Relaxed surfaces of C7Ta8Pt2 (P-3m1)

Miller indices refer to the conventional cell with roughly a = 3.1 Å, c = 24.4 Å. A slab's termination, or an adsorbate's site, needn't be the most stable one. Unless it was free, the lattice is the bulk crystal's, which may come from another functional.

A (0001) slab (7 C, 2 Pt and 8 Ta atoms), relaxed in r2SCAN:
17
Lattice="3.1444 0 0 -1.5722 2.7231 0 0 0 36.8816" pbc="T T F"
Pt 0 1.815 7.504
Ta 1.572 0.908 9.461
C 0 0 10.661
Ta 0 1.815 11.955
C 1.572 0.908 13.276
Ta 0 0 14.586
C 0 1.815 15.854
Ta 1.572 0.908 17.137
C 0 0 18.441
Ta 0 1.815 19.745
C 1.572 0.908 21.028
Ta 0 0 22.296
C 0 1.815 23.605
Ta 1.572 0.908 24.927
C 0 0 26.221
Ta 0 1.815 27.421
Pt 1.572 0.908 29.378
